Relaxed surfaces of Li5C12Ga2 (P-3m1)

Miller indices refer to the conventional cell with roughly a = 4.3 Å, c = 36.4 Å. A slab's termination, or an adsorbate's site, needn't be the most stable one. Unless it was free, the lattice is the bulk crystal's, which may come from another functional.

A (0001) slab (36 C, 6 Ga and 15 Li atoms), relaxed in r2SCAN+rVV10 with the first 39 atoms held:
57
Lattice="4.3029 0 0 -2.1515 3.7264 0 0 0 48.18" pbc="T T F"
Li 0 0 12.457
C 1.436 0 14.259
C 2.867 0 14.259
C -0.718 1.243 14.259
C 0.718 1.243 14.259
C -1.434 2.483 14.259
C 1.434 2.483 14.259
Li 0 0 16.063
C 1.436 0 17.866
C 2.867 0 17.866
C -0.718 1.243 17.866
C 0.718 1.243 17.866
C -1.434 2.483 17.866
C 1.434 2.483 17.866
Li 0 0 19.669
C 1.436 0 21.473
C 2.867 0 21.473
C -0.718 1.243 21.473
C 0.718 1.243 21.473
C -1.434 2.483 21.473
C 1.434 2.483 21.473
Li 0 0 23.282
C 1.435 0 25.096
C 2.868 0 25.096
C -0.718 1.243 25.096
C 0.718 1.243 25.096
C -1.434 2.484 25.096
C 1.434 2.484 25.096
Li 0 0 27.128
Li 0 2.484 28.392
Ga 2.151 1.242 29.046
Ga 0 0 29.952
Li 0 2.484 30.923
Li 2.151 1.242 31.825
Li 0 0 32.829
Ga 0 2.484 33.68
Ga 2.151 1.242 34.598
Li 0 0 35.449
Li 0 2.484 36.452
C 1.434 0 6.993
C 2.869 0 6.993
C -0.717 1.242 6.993
C 0.717 1.242 6.993
C -1.434 2.485 6.993
C 1.434 2.485 6.993
Li 0 0 8.828
C 1.436 0 10.652
C 2.867 0 10.652
C -0.718 1.243 10.652
C 0.718 1.243 10.652
C -1.434 2.483 10.652
C 1.434 2.483 10.652
Li 2.151 1.242 37.334
Ga 0 0 38.234
Ga 0 2.484 39.267
Li 2.151 1.242 39.837
Li 0 0 40.939

A (01-11) slab (108 C, 18 Ga and 45 Li atoms), relaxed in r2SCAN+rVV10 with the first 63 atoms held:
171
Lattice="4.3029 0 0 -2.1515 36.3436 0 0 0 25.0565" pbc="T T F"
Li 0 20.048 10.541
C -0.718 31.472 10.613
C 0.718 31.472 10.613
C 0.718 6.018 10.737
C 3.585 6.018 10.737
Li 0 17.442 10.809
C -0.718 27.868 10.984
C 0.718 27.868 10.984
C 0.718 2.431 11.107
C 3.585 2.431 11.107
Ga 0 14.58 11.104
Li 0 11.771 11.394
Ga 2.151 23.939 11.388
C -1.434 35.186 11.476
C 1.434 35.186 11.476
C 1.435 9.749 11.602
C 2.868 9.749 11.602
Li 2.151 21.174 11.673
Li 0 7.945 11.788
C -1.434 31.599 11.846
C 1.434 31.599 11.846
C 1.436 6.146 11.974
C 2.867 6.146 11.974
Ga 2.151 18.416 11.957
Li 0 4.351 12.158
Li 2.151 15.674 12.24
C -1.434 27.995 12.218
C 1.434 27.995 12.218
C 1.436 2.558 12.343
C 2.867 2.558 12.343
Li 0 0.764 12.528
Li 2.151 13.155 12.5
Li 0 24.716 12.557
C -0.716 35.314 12.713
C 0.716 35.314 12.713
C 0.718 9.877 12.838
C 3.585 9.877 12.838
Li 0 22.198 12.816
Li 2.151 33.521 12.898
Ga 0 19.456 13.099
C -0.716 31.726 13.083
C 0.716 31.726 13.083
C 0.718 6.273 13.21
C 3.585 6.273 13.21
Li 2.151 29.927 13.268
Li 0 16.698 13.383
C -0.716 28.123 13.454
C 0.716 28.123 13.454
C 0.718 2.685 13.58
C 3.585 2.685 13.58
Ga 0 13.933 13.668
Li 2.151 26.101 13.663
C -1.434 35.441 13.95
C 1.434 35.441 13.95
Ga 2.151 23.292 13.952
C 1.434 10.004 14.073
C 2.869 10.004 14.073
Li 2.151 20.43 14.247
C -1.434 31.854 14.32
C 1.434 31.854 14.32
C 1.434 6.4 14.444
C 2.869 6.4 14.444
Li 2.151 17.824 14.516
Li 2.151 25.08 6.025
Li 2.151 3.565 6.237
Li 2.151 10.173 6.673
Li 0 36.295 6.691
Li 2.151 18.181 6.763
C 1.494 5.417 7.136
C 2.809 5.417 7.136
Li 0 32.635 7.066
Li 2.151 7.702 7.241
Ga 0 24.486 7.23
C 1.49 1.863 7.494
C 2.813 1.863 7.494
Ga 2.151 12.808 7.643
Li 0 28.9 7.777
C 0.707 9.222 7.895
C 3.596 9.222 7.895
C -0.662 34.54 7.877
C 0.662 34.54 7.877
Li 0 21.191 8.018
C -1.436 25.828 7.966
C 1.436 25.828 7.966
Li 0 11.311 8.196
Ga 0 18.287 8.224
C 0.708 5.674 8.3
C 3.595 5.674 8.3
Li 0 14.44 8.327
C -0.664 30.871 8.268
C 0.664 30.871 8.268
C 0.709 2.08 8.672
C 3.594 2.08 8.672
Li 2.151 23.755 8.737
C -0.724 26.842 8.734
C 0.724 26.842 8.734
C -1.442 34.795 9.048
C 1.442 34.795 9.048
C 1.42 9.368 9.135
C 2.883 9.368 9.135
Li 2.151 16.238 9.336
Ga 2.151 18.956 9.391
C -1.443 31.22 9.419
C 1.443 31.22 9.419
C 1.438 5.86 9.508
C 2.865 5.86 9.508
C -1.44 27.499 9.808
C 1.44 27.499 9.808
C 1.436 2.269 9.876
C 2.867 2.269 9.876
Ga 2.151 13.596 9.944
Li 0 25.252 9.922
C -0.716 35.009 10.248
C 0.716 35.009 10.248
Ga 0 22.751 10.309
C 0.722 9.567 10.366
C 3.581 9.567 10.366
Ga 2.151 15.121 14.747
C -1.43 28.305 14.691
C 1.43 28.305 14.691
C 1.436 2.863 14.808
C 2.867 2.863 14.808
Li 2.151 12.62 15.134
Ga 0 24.276 15.112
C 0.711 10.373 15.248
C 3.592 10.373 15.248
C -0.716 35.603 15.18
C 0.716 35.603 15.18
C -0.714 32.012 15.549
C 0.714 32.012 15.549
C 0.708 6.652 15.638
C 3.595 6.652 15.638
Ga 0 18.916 15.665
Li 0 21.634 15.72
C -0.731 28.504 15.922
C 0.731 28.504 15.922
C 0.709 3.077 16.008
C 3.594 3.077 16.008
C 1.428 11.03 16.323
C 2.875 11.03 16.323
Li 0 14.117 16.319
C -1.443 35.792 16.384
C 1.443 35.792 16.384
Li 2.151 23.432 16.729
C 1.487 7.001 16.789
C 2.816 7.001 16.789
Ga 2.151 19.585 16.832
C -1.444 32.198 16.756
C 1.444 32.198 16.756
Li 2.151 26.561 16.86
Li 2.151 16.681 17.039
C 0.715 12.044 17.09
C 3.587 12.044 17.09
C 1.489 3.332 17.179
C 2.814 3.332 17.179
C -1.444 28.65 17.161
C 1.444 28.65 17.161
Li 2.151 8.972 17.279
Ga 0 25.064 17.414
C -0.662 36.008 17.563
C 0.662 36.008 17.563
Ga 2.151 13.386 17.827
Li 0 30.17 17.815
C -0.657 32.455 17.92
C 0.657 32.455 17.92
Li 2.151 5.237 17.991
Li 0 19.691 18.293
Li 2.151 1.577 18.365
Li 0 27.699 18.383
Li 0 34.307 18.819
Li 0 12.792 19.032

A (01-12) slab (108 C, 18 Ga and 45 Li atoms), relaxed in r2SCAN+rVV10 with the first 63 atoms held:
171
Lattice="4.3029 0 0 0 36.9123 0 0 0 25.0909" pbc="T T F"
C 0.716 9.599 10.722
C 3.587 9.599 10.722
Li 2.151 22.107 10.68
C 1.435 28.066 10.72
C 2.868 28.066 10.72
Li 0 15.558 10.762
C 1.434 2.268 10.964
C 2.869 2.268 10.964
Li 2.151 7.822 11.088
Li 0 26.075 11.13
Ga 2.151 19.407 11.236
C 0.718 31.865 11.206
C 3.585 31.865 11.206
Li 0 13.078 11.273
C 0.716 6.051 11.453
C 3.587 6.051 11.453
Ga 0 23.309 11.7
C 1.434 35.647 11.692
C 2.869 35.647 11.692
Li 2.151 4.284 11.817
Li 2.151 16.692 11.796
C 1.434 9.85 11.939
C 2.869 9.85 11.939
C 0.718 28.316 11.937
C 3.585 28.316 11.937
C 0.716 2.519 12.181
C 3.587 2.519 12.181
Li 0 20.491 12.281
Ga 2.151 13.969 12.357
C 1.434 32.115 12.42
C 2.869 32.115 12.42
Li 2.151 0.752 12.545
C 1.434 6.302 12.671
C 2.869 6.302 12.671
Ga 2.151 24.448 12.734
Li 0 17.926 12.81
C 0.716 35.898 12.91
C 3.587 35.898 12.91
C 0.718 10.101 13.154
C 3.585 10.101 13.154
C 1.434 28.567 13.152
C 2.869 28.567 13.152
Li 2.151 21.725 13.295
Li 2.151 34.133 13.274
C 1.434 2.77 13.399
C 2.869 2.77 13.399
Ga 0 15.108 13.391
C 0.716 32.366 13.638
C 3.587 32.366 13.638
Li 0 25.339 13.818
C 0.718 6.552 13.885
C 3.585 6.552 13.885
Ga 2.151 19.01 13.855
Li 0 12.342 13.961
Li 2.151 30.595 14.003
C 1.434 36.149 14.127
C 2.869 36.149 14.127
Li 0 22.859 14.329
C 1.435 10.352 14.371
C 2.868 10.352 14.371
Li 2.151 16.31 14.411
C 0.716 28.818 14.369
C 3.587 28.818 14.369
Li 2.151 27.128 5.811
Li 0 22.3 6.624
Li 0 0.089 6.751
Li 0 4.445 6.832
Li 0 33.517 6.868
Li 2.151 19.871 7.061
Li 2.151 7.971 7.235
C 0.702 26.788 7.21
C 3.601 26.788 7.21
C 0.656 2.168 7.314
C 3.647 2.168 7.314
Li 0 7.224 7.338
Li 2.151 25.16 7.373
C 1.491 32.025 7.553
C 2.812 32.025 7.553
C 1.465 5.833 7.75
C 2.837 5.833 7.75
Li 0 15.633 7.832
Ga 0 18.368 7.777
Li 2.151 10.767 7.877
C 0.662 35.368 8.041
C 3.641 35.368 8.041
Ga 2.151 22.454 8.083
C 0.695 9.036 8.288
C 3.608 9.036 8.288
C 1.416 27.275 8.354
C 2.887 27.275 8.354
C 1.444 2.15 8.508
C 2.859 2.15 8.508
Ga 0 13.046 8.629
C 0.718 31.795 8.732
C 3.585 31.795 8.732
C 0.717 5.73 8.988
C 3.586 5.73 8.988
Li 2.151 17.421 9.048
Li 0 20.644 9.233
Ga 0 23.268 9.166
C 1.442 35.382 9.243
C 2.86 35.382 9.243
C 1.423 9.316 9.51
C 2.88 9.316 9.51
C 0.72 27.697 9.524
C 3.583 27.697 9.524
Ga 2.151 13.965 9.634
C 0.714 2.167 9.727
C 3.589 2.167 9.727
Li 0 29.9 10.002
C 1.433 31.759 9.973
C 2.87 31.759 9.973
C 1.434 5.827 10.224
C 2.869 5.827 10.224
Ga 0 18.268 10.298
C 0.717 35.477 10.461
C 3.586 35.477 10.461
C 0.717 2.94 14.63
C 3.586 2.94 14.63
Ga 0 20.149 14.793
C 1.434 32.59 14.867
C 2.869 32.59 14.867
C 1.433 6.658 15.118
C 2.87 6.658 15.118
Li 0 8.517 15.089
C 0.714 36.25 15.364
C 3.589 36.25 15.364
Ga 2.151 24.452 15.457
C 0.72 10.721 15.567
C 3.583 10.721 15.567
C 1.423 29.101 15.581
C 2.88 29.101 15.581
C 1.442 3.035 15.848
C 2.86 3.035 15.848
Ga 0 15.15 15.925
Li 0 17.773 15.858
Li 2.151 20.996 16.043
C 0.717 32.687 16.103
C 3.586 32.687 16.103
C 0.718 6.623 16.359
C 3.585 6.623 16.359
Ga 0 25.371 16.462
C 1.444 36.267 16.583
C 2.859 36.267 16.583
C 1.416 11.142 16.737
C 2.887 11.142 16.737
C 0.695 29.381 16.803
C 3.608 29.381 16.803
C 0.662 3.049 17.05
C 3.641 3.049 17.05
Ga 2.151 15.963 17.008
Li 2.151 27.65 17.214
Ga 0 20.05 17.314
Li 0 22.784 17.259
C 1.465 32.584 17.34
C 2.837 32.584 17.34
C 1.491 6.393 17.538
C 2.812 6.393 17.538
Li 2.151 13.257 17.718
Li 0 31.193 17.753
C 0.656 36.249 17.777
C 3.647 36.249 17.777
C 0.702 11.63 17.881
C 3.601 11.63 17.881
Li 2.151 30.446 17.856
Li 2.151 18.546 18.03
Li 0 4.9 18.223
Li 0 1.416 18.339
Li 0 33.972 18.259
Li 0 16.117 18.467
Li 2.151 11.289 19.28

A (10-12) slab (108 C, 18 Ga and 45 Li atoms), relaxed in r2SCAN+rVV10 with the first 64 atoms held:
171
Lattice="4.3029 0 0 0 36.9123 0 0 0 24.8699" pbc="T T F"
C 1.436 33.641 10.441
C 2.867 33.641 10.441
Li 2.151 15.669 10.541
C 0.718 4.045 10.68
C 3.585 4.045 10.68
Li 0 22.831 10.749
Li 0 35.408 10.805
Li 0 11.072 10.861
C 0.718 29.858 10.93
C 3.585 29.858 10.93
Li 2.151 18.234 11.07
C 1.436 0.261 11.169
C 2.867 0.261 11.169
C 0.718 7.593 11.412
C 3.585 7.593 11.412
Li 0 13.551 11.372
C 1.434 26.059 11.414
C 2.869 26.059 11.414
Li 0 2.027 11.533
Ga 2.151 21.052 11.65
C 0.718 33.39 11.659
C 3.585 33.39 11.659
C 1.436 3.794 11.897
C 2.867 3.794 11.897
Ga 0 16.251 11.929
C 1.434 29.607 12.145
C 2.869 29.607 12.145
Ga 2.151 11.461 12.21
Li 2.151 23.818 12.221
Li 0 5.565 12.263
C 0.718 0.01 12.387
C 3.585 0.01 12.387
Li 0 18.966 12.489
C 1.435 7.342 12.629
C 2.868 7.342 12.629
C 0.716 25.808 12.631
C 3.587 25.808 12.631
Li 2.151 14.184 12.771
C 1.434 33.14 12.873
C 2.869 33.14 12.873
Li 0 9.332 13.039
Ga 0 21.689 13.05
Li 2.151 27.585 12.997
C 0.718 3.543 13.115
C 3.585 3.543 13.115
Ga 2.151 16.899 13.331
C 0.716 29.356 13.362
C 3.587 29.356 13.362
Ga 0 12.098 13.609
C 1.434 36.672 13.601
C 2.869 36.672 13.601
Li 2.151 31.123 13.727
C 0.718 7.091 13.846
C 3.585 7.091 13.846
C 1.434 25.557 13.848
C 2.869 25.557 13.848
Li 2.151 19.599 13.887
C 0.716 32.889 14.091
C 3.587 32.889 14.091
Li 0 14.916 14.19
C 1.434 3.293 14.329
C 2.869 3.293 14.329
Li 2.151 22.078 14.399
Li 2.151 34.655 14.455
Li 2.153 9.34 6.199
Li 2.152 2.188 6.555
Li 2.15 6.555 6.747
Li 2.151 22.691 6.664
Li 0 29.04 6.825
Li 0 17.543 6.915
Li 0 32.538 6.997
Li 2.151 36.073 7.008
C 1.495 4.479 7.055
C 2.808 4.479 7.055
Li 2.151 13.82 7.439
C 1.487 30.74 7.375
C 2.816 30.741 7.375
C 0.68 0.835 7.504
C 3.623 0.835 7.504
C 1.459 8.383 7.795
C 2.844 8.382 7.796
C 0.658 27.129 7.9
C 3.645 27.129 7.9
Ga 0 22.18 8.04
C 1.487 34.049 8.024
C 2.816 34.049 8.024
C 0.707 4.342 8.24
C 3.596 4.342 8.24
Li 2.151 19.718 8.188
Li 0 24.949 8.224
Ga 2.151 17.017 8.304
Ga 0 12.472 8.518
C 0.717 30.455 8.548
C 3.586 30.455 8.548
C 1.431 0.698 8.717
C 2.872 0.698 8.717
Li 2.151 10.352 8.702
Li 0 15.105 8.882
C 0.72 8.101 8.992
C 3.583 8.101 8.992
C 1.444 26.732 9.03
C 2.859 26.732 9.03
C 0.716 33.883 9.225
C 3.587 33.883 9.225
Ga 2.151 22.245 9.335
C 1.438 4.213 9.453
C 2.865 4.213 9.453
Ga 0 17.589 9.659
C 1.438 30.15 9.742
C 2.865 30.15 9.742
C 0.717 0.498 9.941
C 3.586 0.498 9.941
Ga 2.151 12.736 9.969
Li 0 20.3 10.048
C 1.433 7.836 10.193
C 2.869 7.836 10.193
C 0.713 26.378 10.209
C 3.59 26.378 10.209
Li 2.152 10.341 14.562
C 1.432 29.026 14.572
C 2.87 29.026 14.572
C 0.719 36.499 14.822
C 3.584 36.499 14.822
Li 0 17.651 15.022
C 0.713 25.228 15.039
C 3.59 25.228 15.039
C 1.437 6.852 15.062
C 2.866 6.852 15.062
Li 2.152 12.948 15.053
Ga 0 20.555 15.327
C 1.431 32.54 15.296
C 2.872 32.54 15.296
C 0.708 3.081 15.536
C 3.595 3.081 15.536
Ga 2.151 15.569 15.548
C 0.719 28.614 15.743
C 3.584 28.614 15.743
Ga 0 10.68 16.015
C 1.436 36.442 16.059
C 2.867 36.442 16.059
C 1.445 24.842 16.197
C 2.857 24.842 16.197
C 0.709 6.615 16.267
C 3.594 6.615 16.267
C 0.714 32.045 16.431
C 3.589 32.045 16.431
Ga 2.151 20.244 16.62
C 1.492 2.933 16.722
C 2.811 2.934 16.722
Li 0 13.196 16.861
C 1.473 28.193 16.885
C 2.83 28.193 16.885
Ga 0 15.862 16.983
Li 2.15 8.479 17.071
Ga 2.152 11.352 17.115
Li 2.151 17.56 17.185
C 0.657 36.588 17.243
C 3.646 36.588 17.243
C 0.654 24.383 17.294
C 3.649 24.383 17.294
C 1.494 6.307 17.416
C 2.809 6.308 17.416
C 1.493 31.401 17.422
C 2.81 31.401 17.422
Li 0 22.353 17.633
Li 0 26.726 17.684
Li 0 19.222 17.771
Li 0 29.68 17.913
Li 2.151 1.138 17.955
Li 2.151 14.651 18.141
Li 2.152 4.414 18.181

A (10-11) slab (108 C, 18 Ga and 45 Li atoms), relaxed in r2SCAN+rVV10 with the first 62 atoms held:
171
Lattice="4.3029 0 0 2.1515 36.3436 0 0 0 25.0602" pbc="T T F"
C 0.718 0.902 10.614
C 3.585 0.902 10.614
Ga 4.303 13.052 10.617
C 3.585 26.34 10.737
C 5.02 26.34 10.737
Li 4.303 15.914 10.912
C 0.718 4.49 10.984
C 3.585 4.49 10.984
C 3.585 29.943 11.108
C 5.021 29.943 11.108
Li 4.303 18.52 11.18
C 0.718 8.094 11.355
C 3.585 8.094 11.355
Ga 4.303 21.381 11.475
C 3.585 33.531 11.478
C 5.021 33.531 11.478
Li 2.151 11.372 11.692
C 1.434 0.775 11.848
C 2.869 0.775 11.848
Li 4.303 24.191 11.765
Li 2.151 13.891 11.952
C 2.868 26.212 11.973
C 5.738 26.212 11.973
C 1.434 4.363 12.217
C 2.869 4.363 12.217
Ga 2.151 16.633 12.234
Li 4.303 28.017 12.159
C 2.867 29.816 12.345
C 5.739 29.816 12.345
Li 2.151 19.391 12.519
Li 4.303 31.61 12.53
C 1.434 7.966 12.589
C 2.869 7.966 12.589
C 2.867 33.404 12.714
C 5.738 33.404 12.714
Ga 2.151 22.156 12.804
Li 4.303 35.197 12.899
Ga 4.303 11.895 12.995
C 0.716 0.648 13.084
C 3.587 0.648 13.084
C 3.585 26.085 13.209
C 5.021 26.085 13.209
Li 2.151 2.441 13.269
Li 4.303 14.661 13.28
C 0.716 4.235 13.454
C 3.587 4.235 13.454
Li 2.151 6.034 13.639
Ga 4.303 17.418 13.564
C 3.585 29.688 13.581
C 5.021 29.688 13.581
C 0.716 7.839 13.825
C 3.587 7.839 13.825
Li 4.303 20.16 13.847
Li 2.151 9.86 14.034
C 3.585 33.276 13.951
C 5.021 33.276 13.951
Li 4.303 22.679 14.106
C 1.434 0.52 14.321
C 2.869 0.52 14.321
Ga 2.151 12.67 14.323
C 2.869 25.957 14.444
C 5.737 25.957 14.444
Li 2.151 28.641 6.183
Li 4.303 8.955 6.287
Li 2.151 32.218 6.64
Li 4.303 3.086 7.004
Li 2.151 35.843 7.012
Li 4.303 6.547 7.147
C 2.811 26.816 7.111
C 5.795 26.816 7.111
Li 2.151 16.076 7.207
C 1.487 4.771 7.335
C 2.816 4.771 7.335
Li 2.151 18.967 7.27
C 2.812 30.303 7.469
C 5.793 30.303 7.469
C 1.454 8.344 7.638
C 2.849 8.344 7.638
Li 2.151 24.649 7.587
C 2.813 33.929 7.843
C 5.793 33.929 7.843
Ga 2.151 21.769 7.893
Li 4.303 13.98 8.116
C 0.66 1.211 8.211
C 3.643 1.211 8.211
C 3.593 26.585 8.28
C 5.013 26.585 8.28
Ga 4.303 17.126 8.424
C 0.718 4.713 8.542
C 3.584 4.713 8.542
C 3.594 30.177 8.658
C 5.012 30.177 8.658
Li 4.303 19.837 8.77
C 0.734 8.314 8.889
C 3.569 8.314 8.889
Ga 4.303 22.494 8.928
C 3.594 33.794 9.033
C 5.012 33.794 9.033
Li 4.303 10.644 9.073
Ga 2.151 12.676 9.219
C 1.444 1.069 9.403
C 2.859 1.069 9.403
C 2.866 26.455 9.503
C 5.74 26.455 9.503
Li 2.151 15.218 9.678
C 1.438 4.61 9.77
C 2.865 4.61 9.77
Ga 2.151 17.812 9.784
C 2.867 30.058 9.872
C 5.739 30.058 9.872
C 1.434 8.217 10.13
C 2.869 8.217 10.13
Li 2.151 20.501 10.221
C 2.867 33.662 10.244
C 5.739 33.662 10.244
Li 2.151 23.095 10.322
C 1.433 4.107 14.701
C 2.87 4.107 14.701
Li 2.151 15.525 14.799
Li 2.151 18.303 14.825
C 2.866 29.518 14.81
C 5.739 29.518 14.81
C 1.434 7.703 15.067
C 2.869 7.703 15.067
Ga 2.151 21.196 15.234
C 2.867 33.142 15.185
C 5.739 33.142 15.185
Li 2.151 23.879 15.338
Li 4.303 10.98 15.417
C 0.714 0.415 15.556
C 3.588 0.415 15.556
C 3.592 25.713 15.653
C 5.014 25.713 15.653
C 0.72 3.972 15.937
C 3.583 3.972 15.937
Li 4.303 13.541 15.917
C 3.594 29.327 16.015
C 5.012 29.327 16.015
Ga 4.303 16.338 16.135
C 0.721 7.506 16.292
C 3.582 7.506 16.292
C 3.594 33 16.395
C 5.012 33 16.395
Li 4.303 18.946 16.523
Ga 4.303 21.643 16.642
C 1.444 0.314 16.77
C 2.859 0.314 16.77
Ga 2.151 11.917 16.836
C 2.827 25.383 16.824
C 5.779 25.383 16.824
C 1.472 3.85 17.148
C 2.831 3.85 17.148
Ga 2.151 17.295 17.166
C 2.814 29.107 17.193
C 5.792 29.107 17.193
C 1.473 7.264 17.486
C 2.83 7.264 17.486
Li 2.151 14.581 17.61
C 2.814 32.844 17.586
C 5.792 32.844 17.586
Li 2.151 20.276 17.815
Li 4.303 5.517 17.934
Li 2.151 23.668 17.936
C 0.656 0.178 17.956
C 3.647 0.178 17.956
Ga 4.303 11.376 17.978
Li 2.151 27.174 17.965
Li 4.303 2.516 18.149
Li 2.151 30.892 18.353
Li 4.303 8.477 18.498
Li 2.151 34.592 18.795

A (10-13) slab (108 C, 18 Ga and 45 Li atoms), relaxed in r2SCAN+rVV10 with the first 65 atoms held:
171
Lattice="4.3029 0 0 2.1515 37.8411 0 0 0 24.7059" pbc="T T F"
Li 2.151 9.21 10.432
C 1.434 5.694 10.644
C 2.869 5.694 10.644
Li 4.303 13.816 10.556
Li 2.151 26.541 10.59
Li 2.151 18.506 10.706
C 0.716 1.866 10.761
C 3.587 1.866 10.761
C 3.585 35.894 10.883
C 5.021 35.894 10.883
C 2.869 32.082 11.002
C 5.737 32.082 11.002
C 3.587 28.269 11.124
C 5.019 28.269 11.124
Li 2.151 11.629 11.179
C 1.434 24.441 11.242
C 2.869 24.441 11.242
Li 2.151 3.594 11.295
Li 4.303 16.319 11.33
Li 2.151 20.925 11.454
Li 2.151 29.992 11.657
C 0.716 5.327 11.831
C 3.587 5.327 11.831
Ga 4.303 9.468 11.811
C 1.434 1.499 11.949
C 2.869 1.499 11.949
Ga 2.151 14.262 11.994
C 2.869 35.528 12.068
C 5.737 35.528 12.068
Ga 4.303 19.067 12.18
C 3.587 31.715 12.19
C 5.019 31.715 12.19
C 2.869 27.902 12.312
C 5.737 27.902 12.312
Li 2.151 7.268 12.431
C 3.585 24.074 12.427
C 5.02 24.074 12.427
Li 4.303 12.123 12.633
Li 2.151 33.438 12.723
Li 2.151 16.911 12.813
C 1.434 4.96 13.019
C 2.869 4.96 13.019
Li 4.303 21.766 13.014
C 0.718 1.132 13.133
C 3.585 1.132 13.133
Ga 2.151 9.967 13.266
C 3.587 35.16 13.255
C 5.019 35.16 13.255
C 2.869 31.347 13.378
C 5.737 31.347 13.378
Ga 4.303 14.772 13.452
C 3.585 27.535 13.497
C 5.021 27.535 13.497
Ga 2.151 19.566 13.634
C 1.435 23.707 13.614
C 2.868 23.707 13.614
Li 2.151 36.883 13.788
Li 4.303 8.109 13.992
Li 2.151 12.715 14.116
C 0.718 4.593 14.204
C 3.585 4.593 14.204
Li 4.303 25.44 14.15
C 1.436 0.765 14.321
C 2.867 0.765 14.321
Li 4.303 17.405 14.266
Li 4.303 24.709 5.846
Li 4.303 34.489 6.295
Li 4.303 30.421 6.643
Li 4.303 5.182 6.835
Li 4.303 27.469 7.005
Li 4.303 9.487 7.109
Li 2.151 15.871 7.074
C 2.812 35.856 7.231
C 5.793 35.856 7.231
Li 4.303 21.187 7.334
Li 2.151 23.667 7.295
Li 4.303 12.614 7.382
C 3.648 32.579 7.385
C 4.958 32.579 7.385
C 0.652 7.495 7.488
C 3.651 7.495 7.488
C 2.832 29.011 7.491
C 5.773 29.011 7.491
C 1.485 3.686 7.571
C 2.818 3.686 7.571
C 3.609 25.118 7.613
C 4.997 25.118 7.613
Ga 2.151 11.066 8.277
Ga 4.303 15.307 8.444
C 3.585 36.061 8.414
C 5.021 36.061 8.414
C 0.713 2.936 8.509
C 3.59 2.936 8.509
C 1.445 6.822 8.462
C 2.858 6.822 8.462
C 2.859 32.485 8.574
C 5.747 32.485 8.574
Ga 2.151 20.811 8.741
C 3.582 28.859 8.707
C 5.024 28.859 8.707
Li 4.303 17.926 8.781
Li 2.151 13.562 8.948
C 1.428 25.104 8.851
C 2.875 25.104 8.851
C 0.712 6.22 9.526
C 3.591 6.22 9.526
C 1.429 2.329 9.592
C 2.874 2.329 9.592
Li 2.151 0.099 9.654
Ga 4.303 10.925 9.67
C 2.871 36.066 9.657
C 5.735 36.066 9.657
Ga 2.151 15.957 9.836
C 3.587 32.327 9.785
C 5.019 32.327 9.785
C 2.868 28.599 9.92
C 5.738 28.599 9.92
Ga 4.303 20.425 9.953
C 3.586 24.8 10.059
C 5.019 24.8 10.059
C 2.869 34.82 14.46
C 5.737 34.82 14.46
C 3.587 31.076 14.589
C 5.019 31.076 14.589
C 2.871 27.317 14.715
C 5.735 27.317 14.715
Li 4.303 10.592 14.819
C 3.58 23.205 14.762
C 5.026 23.205 14.762
C 1.443 4.159 15.356
C 2.86 4.159 15.356
Ga 2.151 8.269 15.373
C 0.714 0.412 15.507
C 3.589 0.412 15.507
Li 2.151 15.375 15.493
Ga 4.303 13.277 15.616
C 3.582 34.538 15.667
C 5.024 34.538 15.667
Ga 2.151 18.161 15.79
Li 4.303 19.879 15.768
C 1.432 22.561 15.814
C 2.871 22.561 15.814
C 2.859 30.882 15.794
C 5.747 30.882 15.794
C 3.586 27.267 15.953
C 5.02 27.267 15.953
Li 4.303 5.931 16.336
Li 2.151 10.595 16.403
C 0.658 3.692 16.46
C 3.645 3.692 16.46
C 1.488 0.159 16.695
C 2.815 0.159 16.695
Ga 4.303 8.689 16.733
C 3.621 21.717 16.695
C 4.985 21.717 16.695
Ga 4.303 17.245 16.895
C 2.832 34.332 16.871
C 5.774 34.332 16.871
Ga 2.151 13.098 16.986
C 3.648 30.749 16.979
C 4.957 30.749 16.979
C 2.811 27.434 17.136
C 5.795 27.434 17.136
Li 4.303 1.723 17.436
Li 2.151 20.458 17.609
Li 4.303 35.917 17.555
Li 4.303 32.91 17.722
Li 4.303 11.605 17.913
Li 4.303 14.802 17.889
Li 2.151 8.174 18.141
Li 4.303 28.827 18.053
